Relaxed point defects in Si2BAs (I-42d)

Each is one defect in a periodic cell, named by the atoms that it adds and removes. Nearby atoms may have rearranged, and its site needn't be the most stable one. Unless it was free, the lattice is the bulk crystal's, which may come from another functional.

One interstitial Ni atom (As12B12NiSi24, charge +2), loosely relaxed in r2SCAN:
49
Lattice="2.5426 -7.6278 -5.0219 2.5426 7.6278 -5.0219 7.6278 -2.5426 5.0219" pbc="T T T"
B 5.06 -2.569 -7.497
As 7.592 -0.03 -7.545
B 5.051 2.521 -7.545
Si 3.781 -3.556 -6.259
Si 6.327 -1.608 -6.299
Si 3.784 1.559 -6.322
As 5.059 -5.131 -5.018
B 7.599 -2.576 -5.026
As 5.044 -0.019 -5.021
As 10.14 -0.03 -5.03
B 7.595 2.51 -5.032
Si 3.69 3.731 -3.851
Si 3.463 -6.389 -3.781
Si 6.635 -3.842 -3.79
Si 11.721 -3.832 -3.832
Si 3.466 -1.299 -3.787
Si 8.567 -1.308 -3.79
Si 6.663 1.228 -3.797
B 7.578 -5.108 -2.514
As 5.056 -2.57 -2.533
As 10.141 -2.591 -2.517
B 2.513 -0.026 -2.518
B 7.603 -0.046 -2.513
As 5.092 2.487 -2.485
As 10.135 2.518 -2.52
B 7.596 5.062 -2.539
Si 6.322 -6.077 -1.276
Si 3.807 -4.168 -1.299
Si 8.866 -4.163 -1.279
Si 1.239 -0.985 -1.287
Si 6.325 -0.996 -1.276
Si 3.772 0.919 -1.266
Si 8.883 0.928 -1.304
Si 6.304 4.156 -1.323
As 2.569 -2.545 -0.05
B 10.126 -5.105 -0.003
As 7.596 -2.575 -0.014
B 10.157 -0.058 -0.005
B 5.048 -0.035 -0.016
As 7.496 2.535 -0.048
B 10.144 5.059 -0.024
Si 9.182 -6.385 1.229
Si 6.011 -3.842 1.225
Si 4.106 -1.283 1.232
Si 9.185 -1.319 1.238
Si 5.96 1.25 1.232
Ni 9.169 1.405 1.156
As 7.551 -0.026 2.513
Si 6.304 -1.632 3.753

One interstitial Ni atom (As12B12NiSi24), loosely relaxed in r2SCAN:
49
Lattice="2.5426 -7.6278 -5.0219 2.5426 7.6278 -5.0219 7.6278 -2.5426 5.0219" pbc="T T T"
B 5.153 -2.532 -7.524
As 7.618 -0.009 -7.532
Si 3.811 -3.505 -6.273
Si 6.35 -1.591 -6.26
Si 3.806 1.598 -6.275
As 5.074 -5.092 -5.029
B 7.625 -2.544 -5.02
As 5.078 0.011 -5.016
As 10.157 -0.013 -5.013
B 2.565 2.534 -5.043
B 7.624 2.536 -5.029
Si 3.492 -6.363 -3.767
Si 6.659 -3.813 -3.775
Si 11.772 -3.829 -3.767
Si 3.489 -1.259 -3.772
Si 8.588 -1.29 -3.751
Si 6.685 1.253 -3.768
Si 3.685 3.812 -3.771
B 2.536 -5.088 -2.521
B 7.606 -5.078 -2.516
As 10.18 -2.565 -2.506
As 5.081 -2.539 -2.531
B 2.532 0.009 -2.514
B 7.628 -0.021 -2.511
As 5.125 2.513 -2.487
B 7.611 5.074 -2.525
Si 6.349 -6.05 -1.261
Si 3.826 -4.134 -1.278
Si 8.885 -4.125 -1.259
Si 1.263 -0.954 -1.267
Si 6.345 -0.959 -1.257
Si 3.796 0.951 -1.253
Si 8.895 0.957 -1.267
Si 6.337 4.153 -1.266
Si 8.857 -9.261 -1.228
B 10.157 -5.074 -0.011
As 2.586 -2.525 -0.039
As 7.62 -2.532 -0.003
B 5.068 -0.001 -0.01
As 7.572 2.55 -0.04
B 10.166 5.07 -0.008
Si 9.211 -6.357 1.244
Si 6.039 -3.816 1.248
Si 4.129 -1.263 1.253
Si 9.204 -1.258 1.265
Si 5.997 1.275 1.253
Ni 9.143 1.256 1.333
As 7.624 -5.086 2.506
As 7.529 -0.026 2.551

One interstitial Ni atom (As12B12NiSi24, charge +1, atomic moments summing to 0.7 μB), loosely relaxed in r2SCAN:
49
Lattice="2.5426 -7.6278 -5.0219 2.5426 7.6278 -5.0219 7.6278 -2.5426 5.0219" pbc="T T T"
B 5.12 -2.534 -7.512
As 7.617 -0.007 -7.529
B 5.078 2.544 -7.536
Si 3.811 -3.522 -6.253
Si 6.353 -1.589 -6.27
Si 3.809 1.584 -6.295
As 5.077 -5.101 -5.014
B 7.623 -2.549 -5.016
As 5.075 0.009 -5.011
As 10.16 -0.009 -5.015
B 2.565 2.527 -5.035
B 7.625 2.539 -5.023
Si 3.49 -6.366 -3.763
Si 6.656 -3.812 -3.773
Si 11.762 -3.819 -3.785
Si 3.487 -1.262 -3.771
Si 8.588 -1.285 -3.765
Si 6.688 1.257 -3.775
Si 3.697 3.788 -3.804
B 7.602 -5.075 -2.508
As 10.167 -2.563 -2.506
As 5.077 -2.538 -2.523
B 2.533 0.011 -2.507
B 7.628 -0.02 -2.507
As 5.123 2.515 -2.476
B 7.615 5.078 -2.522
Si 6.349 -6.05 -1.26
Si 3.828 -4.137 -1.279
Si 8.887 -4.13 -1.259
Si 1.264 -0.954 -1.269
Si 6.348 -0.963 -1.259
Si 3.797 0.949 -1.251
Si 8.904 0.957 -1.285
Si 6.337 4.162 -1.278
Si 8.86 -9.256 -1.234
B 10.156 -5.074 0
As 2.59 -2.516 -0.036
As 7.623 -2.535 0
B 5.073 -0.004 -0.005
As 7.567 2.548 -0.03
B 10.168 5.075 -0.006
Si 9.211 -6.358 1.243
Si 6.041 -3.814 1.245
Si 4.13 -1.259 1.255
Si 9.21 -1.27 1.258
Si 5.988 1.278 1.252
Ni 9.156 1.271 1.316
As 7.625 -5.083 2.508
As 7.532 -0.009 2.553

One interstitial Ni atom (As12B12NiSi24, charge +3, atomic moments summing to 0.7 μB), loosely relaxed in r2SCAN:
49
Lattice="2.5426 -7.6278 -5.0219 2.5426 7.6278 -5.0219 7.6278 -2.5426 5.0219" pbc="T T T"
As 7.591 -0.026 -7.553
B 5.064 -2.593 -7.52
B 5.055 2.524 -7.545
Si 3.779 -3.555 -6.263
Si 6.32 -1.588 -6.319
Si 3.797 1.555 -6.322
As 5.059 -5.129 -5.022
B 7.585 -2.571 -5.033
As 5.045 -0.022 -5.02
As 10.141 -0.029 -5.03
B 2.532 2.48 -5.002
B 7.602 2.509 -5.033
Si 3.465 -6.375 -3.789
Si 6.631 -3.839 -3.797
Si 11.714 -3.809 -3.829
Si 3.473 -1.302 -3.788
Si 8.562 -1.304 -3.799
Si 6.669 1.227 -3.802
Si 3.692 3.762 -3.81
B 7.58 -5.107 -2.515
As 5.062 -2.571 -2.528
As 10.131 -2.579 -2.511
B 2.519 -0.04 -2.509
B 7.604 -0.048 -2.508
As 5.103 2.467 -2.482
As 10.143 2.519 -2.519
B 7.597 5.053 -2.535
Si 6.325 -6.076 -1.278
Si 3.813 -4.167 -1.3
Si 8.867 -4.165 -1.278
Si 1.243 -0.99 -1.284
Si 6.329 -0.996 -1.275
Si 3.771 0.917 -1.264
Si 8.883 0.949 -1.305
Si 6.285 4.171 -1.33
B 10.131 -5.107 -0.004
As 2.57 -2.553 -0.049
As 7.597 -2.579 -0.011
B 5.055 -0.041 -0.01
As 7.485 2.539 -0.047
B 10.152 5.061 -0.021
Ni 9.135 1.391 1.139
Si 9.186 -6.385 1.227
Si 6.011 -3.846 1.227
Si 4.103 -1.287 1.231
Si 9.192 -1.34 1.243
Si 5.949 1.248 1.23
As 7.556 -0.032 2.513
Si 6.294 -1.632 3.752
